Relaxed structures: Cmcm Pd3S(110) on Fm-3m Cu(100)

2 cells of Pd3S(110) on 9 of Cu(100), with [1-12] along [011]; the film is strained by +2.8% and −2.8% in the plane and +0.2% along its normal. The learned potential PET-MAD placed the film on the substrate, for up to three pairs of terminations. DFT then relaxed up to 6 Å on each side of the interface, with the rest of the substrate held and the rest of the film rigid, and the same atoms of each slab alone.

The interface (63 Cu, 36 Pd and 12 S atoms), relaxed in r2SCAN+rVV10:
111
Lattice="-7.5718 0 0 -2.5239 -7.5718 0 0 0 38.4" pbc="T T F"
Cu -7.572 -5.049 7.013
Cu -5.048 -5.049 7.013
Cu -2.524 -5.049 7.013
Cu -7.572 -2.525 7.013
Cu -5.048 -2.525 7.013
Cu -2.524 -2.525 7.013
Cu -5.048 -0.001 7.013
Cu -2.524 -0.001 7.013
Cu 0 -0.001 7.013
Cu -8.834 -6.311 8.731
Cu -6.311 -6.311 8.731
Cu -3.787 -6.311 8.731
Cu -6.311 -3.787 8.731
Cu -3.787 -3.787 8.731
Cu -1.263 -3.787 8.731
Cu -6.311 -1.263 8.731
Cu -3.787 -1.263 8.731
Cu -1.263 -1.263 8.731
Cu -7.571 -7.571 10.509
Cu -5.047 -7.571 10.509
Cu -2.523 -7.571 10.509
Cu -7.571 -5.047 10.509
Cu -5.047 -5.047 10.509
Cu -2.523 -5.047 10.509
Cu -7.571 -2.523 10.509
Cu -5.047 -2.523 10.509
Cu -2.523 -2.523 10.509
Cu -8.834 -6.31 12.263
Cu -6.31 -6.31 12.263
Cu -3.786 -6.31 12.263
Cu -6.31 -3.786 12.263
Cu -3.786 -3.786 12.263
Cu -1.262 -3.786 12.263
Cu -6.31 -1.262 12.263
Cu -3.786 -1.262 12.263
Cu -1.262 -1.262 12.263
Cu -7.566 -7.569 14.045
Cu -5.047 -7.561 14.05
Cu -2.525 -7.571 14.048
Cu -2.522 -5.029 14.048
Cu -7.574 -2.55 14.048
Cu -5.049 -2.544 14.045
Cu -2.527 -2.541 14.044
Cu -7.561 -5.024 14.056
Cu -5.048 -5.034 14.055
Cu -8.811 -6.271 15.784
Cu -6.309 -6.27 15.83
Cu -3.781 -6.275 15.802
Cu -6.31 -1.31 15.771
Cu -3.783 -1.277 15.796
Cu -1.274 -1.31 15.788
Cu -6.301 -3.789 15.921
Cu -3.792 -3.77 15.888
Cu -1.264 -3.784 15.903
Cu -7.532 -0.043 17.396
Cu -2.507 -0.011 17.447
Cu -7.611 -7.569 17.477
Cu -2.519 -5.107 17.595
Cu -5.042 -2.416 17.616
Cu -7.544 -5.083 17.678
Cu -4.976 -5.069 17.702
Cu -7.63 -2.472 17.669
Cu -2.573 -2.486 17.69
Pd -3.637 -6.693 19.316
Pd -6.193 -3.639 19.384
Pd -1.452 -3.919 19.546
Pd -6.464 -0.923 19.512
Pd -3.798 -0.025 19.613
S -7.667 -5.782 20.084
S -2.746 -2.088 20.093
Pd -4.404 -4.84 20.939
Pd -9.507 -6.163 21.436
Pd -4.682 -2.152 21.379
Pd -1.883 -0.507 21.567
Pd -7.138 -4.216 21.748
Pd -6.961 -7.028 22.204
Pd -2.162 -3.338 22.161
S -3.822 -6.218 22.778
S -6.366 -2.415 22.865
Pd -5.011 -4.265 23.528
Pd -7.505 -0.518 23.471
Pd -3.287 -1.436 23.818
Pd -8.406 -5.256 23.874
S -6.949 -7.073 24.507
S -1.923 -3.292 24.489
Pd -3.774 -6.225 25.158
Pd -6.298 -2.439 25.158
Pd -8.816 -7.203 25.814
Pd -6.293 -5.309 25.818
Pd -3.768 -3.417 25.814
Pd -1.245 -1.523 25.818
Pd -8.819 -4.423 26.503
Pd -3.772 -0.638 26.503
S -3.08 -7.35 27.175
S -5.604 -3.564 27.175
Pd -4.274 -5.466 27.788
Pd -6.798 -1.68 27.788
Pd -7.507 -6.338 28.115
Pd -2.459 -2.552 28.115
S -8.728 -4.465 28.846
S -3.68 -0.679 28.846
Pd -2.978 -7.404 29.53
Pd -5.502 -3.618 29.53
Pd -5.459 -6.528 30.132
Pd -7.983 -2.742 30.132
Pd -2.982 -4.655 30.161
Pd -5.506 -0.869 30.161
Pd -7.972 -5.622 30.692
Pd -2.924 -1.836 30.692
S -4.911 -4.705 31.437
S -7.435 -0.919 31.437

The strained slab of Cmcm Pd3S(110) alone (36 Pd and 12 S atoms), relaxed in r2SCAN+rVV10:
48
Lattice="-7.5718 0 0 -2.5239 -7.5718 0 0 0 25.6" pbc="T T F"
Pd -3.703 -7.308 6.789
Pd -6.227 -3.522 6.789
S -8.137 -4.85 6.973
S -3.089 -1.064 6.973
Pd -6.697 -6.615 7.337
Pd -1.649 -2.829 7.337
Pd -4.501 -5.069 8.244
Pd -7.025 -1.283 8.244
Pd -9.471 -6.04 8.539
Pd -4.423 -2.254 8.539
Pd -7.207 -4.261 9.103
Pd -2.16 -0.475 9.103
Pd -7.47 -7.41 9.783
Pd -2.422 -3.624 9.783
S -3.715 -6.238 10.116
S -6.239 -2.452 10.116
Pd -4.984 -4.3 10.875
Pd -7.509 -0.514 10.875
Pd -8.306 -5.269 11.26
Pd -3.258 -1.483 11.26
S -6.838 -7.105 11.938
S -1.79 -3.319 11.938
Pd -3.699 -6.228 12.541
Pd -6.223 -2.442 12.541
Pd -8.741 -7.206 13.197
Pd -6.218 -5.312 13.201
Pd -3.693 -3.421 13.197
Pd -1.17 -1.526 13.201
Pd -8.744 -4.427 13.886
Pd -3.697 -0.641 13.886
S -3.005 -7.353 14.558
S -5.529 -3.567 14.558
Pd -4.199 -5.469 15.171
Pd -6.723 -1.683 15.171
Pd -7.432 -6.341 15.498
Pd -2.384 -2.556 15.498
S -8.653 -4.468 16.229
S -3.605 -0.682 16.229
Pd -2.903 -7.407 16.913
Pd -5.427 -3.621 16.913
Pd -5.384 -6.531 17.515
Pd -2.907 -4.658 17.544
Pd -7.908 -2.745 17.515
Pd -5.431 -0.872 17.544
Pd -7.897 -5.625 18.075
Pd -2.849 -1.839 18.075
S -4.836 -4.708 18.82
S -7.36 -0.922 18.82

The interface (63 Cu, 36 Pd and 12 S atoms), relaxed in r2SCAN+rVV10:
111
Lattice="-7.5718 0 0 -2.5239 -7.5718 0 0 0 38.4" pbc="T T F"
Cu -7.572 -5.049 7.264
Cu -5.048 -5.049 7.264
Cu -2.524 -5.049 7.264
Cu -7.572 -2.525 7.264
Cu -5.048 -2.525 7.264
Cu -2.524 -2.525 7.264
Cu -5.048 -0.001 7.264
Cu -2.524 -0.001 7.264
Cu 0 -0.001 7.264
Cu -8.834 -6.311 8.982
Cu -6.311 -6.311 8.982
Cu -3.787 -6.311 8.982
Cu -6.311 -3.787 8.982
Cu -3.787 -3.787 8.982
Cu -1.263 -3.787 8.982
Cu -6.311 -1.263 8.982
Cu -3.787 -1.263 8.982
Cu -1.263 -1.263 8.982
Cu -7.571 -7.571 10.76
Cu -5.047 -7.571 10.76
Cu -2.523 -7.571 10.76
Cu -7.571 -5.047 10.76
Cu -5.047 -5.047 10.76
Cu -2.523 -5.047 10.76
Cu -7.571 -2.523 10.76
Cu -5.047 -2.523 10.76
Cu -2.523 -2.523 10.76
Cu -8.834 -6.31 12.514
Cu -6.31 -6.31 12.514
Cu -3.786 -6.31 12.514
Cu -6.31 -3.786 12.514
Cu -3.786 -3.786 12.514
Cu -1.262 -3.786 12.514
Cu -6.31 -1.262 12.514
Cu -3.786 -1.262 12.514
Cu -1.262 -1.262 12.514
Cu -10.093 -7.566 14.299
Cu -7.582 -7.56 14.296
Cu -5.042 -7.555 14.294
Cu -7.573 -5.065 14.289
Cu -5.049 -5.065 14.296
Cu -2.519 -5.066 14.301
Cu -7.571 -2.522 14.306
Cu -5.047 -2.522 14.295
Cu -2.521 -2.52 14.298
Cu -8.824 -3.818 16.049
Cu -3.77 -3.816 16.038
Cu -3.791 -1.215 16.036
Cu -8.838 -6.326 16.133
Cu -6.326 -6.302 16.113
Cu -3.781 -6.309 16.131
Cu -6.315 -3.828 16.054
Cu -6.314 -1.252 16.075
Cu -1.251 -1.219 16.066
Cu -4.994 -2.561 17.723
Cu -2.57 -2.413 17.73
Cu -7.524 -2.533 17.759
Cu -5.043 -7.564 17.877
Cu -2.546 -5.091 17.892
Cu -5.046 -4.957 17.89
Cu -5.107 -0.098 17.902
Cu -7.561 -5.099 17.978
Cu -7.571 -0.065 18.016
S -1.363 -3.582 19.189
S -6.428 -6.745 19.599
Pd -6.161 -1.796 19.734
Pd -3.895 -6.256 19.775
Pd -3.665 -3.456 19.86
Pd -1.271 -1.418 20.169
Pd -8.717 -6.725 20.291
Pd -6.127 -4.612 20.414
Pd -3.976 -0.933 21.135
Pd -8.665 -4.19 21.303
S -2.94 -7.18 21.718
S -5.061 -3.031 21.773
Pd -3.915 -5.052 22.32
Pd -6.709 -1.428 22.372
Pd -7.178 -6.094 22.678
Pd -2.144 -2.182 22.781
S -8.368 -4.161 23.525
S -3.346 -0.31 23.455
Pd -2.719 -7.023 24.056
Pd -5.223 -3.242 24.08
Pd -5.234 -6.133 24.764
Pd -2.709 -4.242 24.761
Pd -7.758 -2.347 24.764
Pd -5.233 -0.456 24.761
Pd -7.747 -5.222 25.424
Pd -2.699 -1.436 25.424
S -4.534 -4.388 26.112
S -7.058 -0.602 26.112
Pd -3.018 -6.194 26.702
Pd -5.542 -2.408 26.702
Pd -6.594 -7.183 27.13
Pd -1.546 -3.397 27.13
S -7.736 -5.184 27.808
S -2.688 -1.398 27.808
Pd -4.134 -4.27 28.332
Pd -6.658 -0.484 28.332
Pd -4.244 -7.165 28.839
Pd -6.768 -3.379 28.839
Pd -1.878 -5.446 29.365
Pd -4.402 -1.66 29.365
Pd -6.771 -6.191 29.688
Pd -1.723 -2.405 29.688
S -3.49 -6.261 30.914
Pd -4.82 -4.434 30.899
S -6.014 -2.475 30.914
Pd -7.344 -0.648 30.899
Pd -7.763 -4.027 31.197
Pd -2.715 -0.241 31.197

The strained slab of Cmcm Pd3S(110) alone (36 Pd and 12 S atoms), relaxed in r2SCAN+rVV10:
48
Lattice="-7.5718 0 0 -2.5239 -7.5718 0 0 0 25.6" pbc="T T F"
S -6.559 -6.803 6.785
S -1.512 -3.024 6.785
Pd -3.478 -5.9 7.55
Pd -5.987 -2.099 7.552
Pd -8.467 -6.873 8.064
Pd -6.011 -4.99 8.072
Pd -3.418 -3.093 8.065
Pd -0.961 -1.212 8.072
Pd -8.473 -4.117 8.678
Pd -3.425 -0.331 8.675
S -2.738 -7.06 9.381
S -5.261 -3.271 9.382
Pd -4 -5.172 10.117
Pd -6.524 -1.385 10.119
Pd -7.194 -6.035 10.403
Pd -2.148 -2.248 10.404
S -8.401 -4.135 11.056
S -3.353 -0.348 11.055
Pd -2.674 -7.051 11.725
Pd -5.198 -3.266 11.725
Pd -5.212 -6.163 12.395
Pd -2.687 -4.272 12.392
Pd -7.736 -2.377 12.395
Pd -5.211 -0.486 12.392
Pd -7.725 -5.252 13.056
Pd -2.677 -1.466 13.056
S -4.512 -4.418 13.743
S -7.036 -0.632 13.743
Pd -2.996 -6.224 14.333
Pd -5.52 -2.438 14.333
Pd -6.572 -7.213 14.762
Pd -1.524 -3.427 14.762
S -7.714 -5.214 15.439
S -2.666 -1.428 15.439
Pd -4.112 -4.3 15.963
Pd -6.636 -0.514 15.963
Pd -4.222 -7.195 16.47
Pd -6.746 -3.409 16.47
Pd -1.856 -5.476 16.996
Pd -4.38 -1.69 16.996
Pd -6.749 -6.221 17.32
Pd -1.701 -2.435 17.32
S -3.469 -6.291 18.545
Pd -4.798 -4.464 18.53
S -5.992 -2.505 18.545
Pd -7.321 -0.678 18.53
Pd -7.741 -4.057 18.828
Pd -2.693 -0.271 18.828

The interface (63 Cu, 36 Pd and 12 S atoms), relaxed in r2SCAN+rVV10:
111
Lattice="-7.5718 0 0 -2.5239 -7.5718 0 0 0 38.4" pbc="T T F"
Cu -7.572 -5.049 7.127
Cu -5.048 -5.049 7.127
Cu -2.524 -5.049 7.127
Cu -7.572 -2.525 7.127
Cu -5.048 -2.525 7.127
Cu -2.524 -2.525 7.127
Cu -5.048 -0.001 7.127
Cu -2.524 -0.001 7.127
Cu 0 -0.001 7.127
Cu -8.834 -6.311 8.845
Cu -6.311 -6.311 8.845
Cu -3.787 -6.311 8.845
Cu -6.311 -3.787 8.845
Cu -3.787 -3.787 8.845
Cu -1.263 -3.787 8.845
Cu -6.311 -1.263 8.845
Cu -3.787 -1.263 8.845
Cu -1.263 -1.263 8.845
Cu -7.571 -7.571 10.623
Cu -5.047 -7.571 10.623
Cu -2.523 -7.571 10.623
Cu -7.571 -5.047 10.623
Cu -5.047 -5.047 10.623
Cu -2.523 -5.047 10.623
Cu -7.571 -2.523 10.623
Cu -5.047 -2.523 10.623
Cu -2.523 -2.523 10.623
Cu -8.834 -6.31 12.377
Cu -6.31 -6.31 12.377
Cu -3.786 -6.31 12.377
Cu -6.31 -3.786 12.377
Cu -3.786 -3.786 12.377
Cu -1.262 -3.786 12.377
Cu -6.31 -1.262 12.377
Cu -3.786 -1.262 12.377
Cu -1.262 -1.262 12.377
Cu -7.565 -5.038 14.161
Cu -5.048 -5.041 14.152
Cu -2.51 -5.048 14.155
Cu -7.572 -2.518 14.162
Cu -5.063 -2.503 14.159
Cu -2.518 -2.506 14.171
Cu -7.569 -0.017 14.153
Cu -5.052 -0.015 14.166
Cu -2.521 -0.011 14.165
Cu -8.821 -6.338 15.919
Cu -6.289 -6.308 15.903
Cu -3.747 -6.321 15.909
Cu -8.809 -3.782 15.942
Cu -3.798 -3.768 15.873
Cu -6.301 -3.744 15.953
Cu -6.37 -1.276 16.014
Cu -1.251 -1.256 15.981
Cu -3.827 -1.239 15.972
Cu -7.471 -5.059 17.637
Cu -2.501 -5.097 17.611
Cu -4.948 -4.981 17.643
Cu -2.634 -2.574 17.602
Cu -7.678 -7.57 17.693
Cu -4.959 -7.438 17.661
Cu -5.114 -2.539 17.83
Cu -7.622 -2.576 17.881
Cu -7.572 -0.027 17.935
Pd -3.682 -0.974 19.474
S -7.122 -6.34 19.598
S -1.794 -2.298 19.598
Pd -3.708 -5.982 19.664
Pd -8.833 -4.441 19.7
Pd -5.984 -4.288 19.855
Pd -6.354 -1.564 19.895
Pd -3.536 -3.257 20.918
Pd -8.835 -6.657 21.061
Pd -1.196 -0.745 21.076
Pd -6.032 -6.899 21.627
Pd -7.779 -3.278 21.901
S -5.516 -2.796 22.044
S -3.145 -6.511 22.311
Pd -4.572 -4.795 22.854
Pd -6.744 -0.96 22.966
Pd -2.615 -1.904 23.18
Pd -7.684 -5.623 23.314
S -6.282 -7.526 23.876
S -1.278 -3.709 23.914
Pd -3.106 -6.676 24.578
Pd -5.63 -2.89 24.578
Pd -5.626 -5.759 25.237
Pd -3.1 -3.868 25.234
Pd -8.15 -1.974 25.237
Pd -5.624 -0.082 25.234
Pd -8.139 -4.848 25.897
Pd -3.091 -1.062 25.897
S -4.93 -4.032 26.583
S -7.454 -0.246 26.583
Pd -3.607 -5.953 27.201
Pd -6.131 -2.167 27.201
Pd -6.825 -6.742 27.544
Pd -1.777 -2.957 27.544
S -8.066 -4.872 28.246
S -3.018 -1.086 28.246
Pd -4.893 -4.125 28.845
Pd -7.417 -0.34 28.845
Pd -2.353 -5.002 29.521
Pd -4.877 -1.216 29.521
Pd -4.885 -6.952 29.602
Pd -7.409 -3.167 29.602
Pd -7.472 -6.064 30.146
Pd -2.424 -2.278 30.146
S -4.109 -5.277 31.044
S -6.633 -1.491 31.044
Pd -2.626 -7.064 31.353
Pd -5.15 -3.278 31.353

The strained slab of Cmcm Pd3S(110) alone (36 Pd and 12 S atoms), relaxed in r2SCAN+rVV10:
48
Lattice="-7.5718 0 0 -2.5239 -7.5718 0 0 0 25.6" pbc="T T F"
Pd -8.581 -4.461 6.664
Pd -3.532 -0.673 6.663
S -7.106 -6.26 6.996
S -2.058 -2.474 6.994
Pd -3.745 -5.48 7.915
Pd -6.272 -1.696 7.914
Pd -6.341 -4.626 8.448
Pd -1.293 -0.842 8.448
Pd -8.833 -6.536 8.519
Pd -3.787 -2.747 8.518
Pd -6.326 -7.462 9.202
Pd -1.284 -3.681 9.202
S -3.135 -6.686 9.785
S -5.658 -2.898 9.785
Pd -4.36 -4.777 10.515
Pd -6.885 -0.992 10.516
Pd -7.572 -5.601 10.825
Pd -2.525 -1.817 10.825
S -6.248 -7.512 11.479
S -8.772 -3.727 11.478
Pd -3.056 -6.675 12.149
Pd -5.58 -2.889 12.149
Pd -5.575 -5.758 12.809
Pd -3.05 -3.867 12.806
Pd -8.099 -1.972 12.809
Pd -5.574 -0.081 12.806
Pd -8.088 -4.847 13.469
Pd -3.04 -1.061 13.469
S -4.879 -4.03 14.155
S -7.403 -0.244 14.155
Pd -3.557 -5.952 14.772
Pd -6.081 -2.166 14.772
Pd -6.774 -6.741 15.116
Pd -1.726 -2.955 15.116
S -8.016 -4.87 15.818
S -2.968 -1.084 15.818
Pd -4.842 -4.124 16.417
Pd -7.366 -0.338 16.417
Pd -2.303 -5 17.093
Pd -4.827 -1.214 17.093
Pd -4.834 -6.951 17.174
Pd -7.358 -3.165 17.174
Pd -7.421 -6.062 17.718
Pd -2.373 -2.277 17.718
S -4.059 -5.275 18.616
S -6.583 -1.489 18.616
Pd -2.575 -7.063 18.925
Pd -5.099 -3.277 18.925
